Relaxed surfaces of NaGeInSe4 (I-4)

Miller indices refer to the conventional cell with roughly a = 6.3 Å, c = 9.9 Å. A slab's termination, or an adsorbate's site, needn't be the most stable one. Unless it was free, the lattice is the bulk crystal's, which may come from another functional.

A (103) slab (4 Ge, 4 In, 4 Na and 16 Se atoms), relaxed in r2SCAN+rVV10 with the first 11 atoms held:
28
Lattice="6.4895 0 0 -3.2447 10.7553 0 0 0 26.6439" pbc="T T F"
Se 1.931 4.953 11.409
Ge 3.245 6.827 11.972
Se 1.788 8.572 12.597
In 3.245 10.736 12.662
Se 4.558 1.716 12.93
Na 0 3.89 13.352
Se -1.788 6.194 13.714
Se -1.313 9.835 14.168
Ge 3.245 0.954 14.732
Se 1.788 2.698 15.357
In 3.245 4.863 15.422
Se 0.521 3.804 7.866
Se 4.959 0.393 8.244
Na 3.117 2.627 8.157
Ge -0.367 2.051 9.296
In -0.206 5.382 9.918
Se -1.765 7.498 10.169
Na 0.125 9.934 10.417
Se 4.646 3.473 10.492
Se 1.336 1.284 10.823
Na 2.962 8.51 15.311
Se 1.022 6.369 15.438
Se 4.753 0.19 16.527
Se 4.902 4.134 17.332
Ge -0.325 6.089 17.429
Se -1.886 7.921 17.54
In 0.431 8.964 17.652
Se 1.217 6.913 19.055
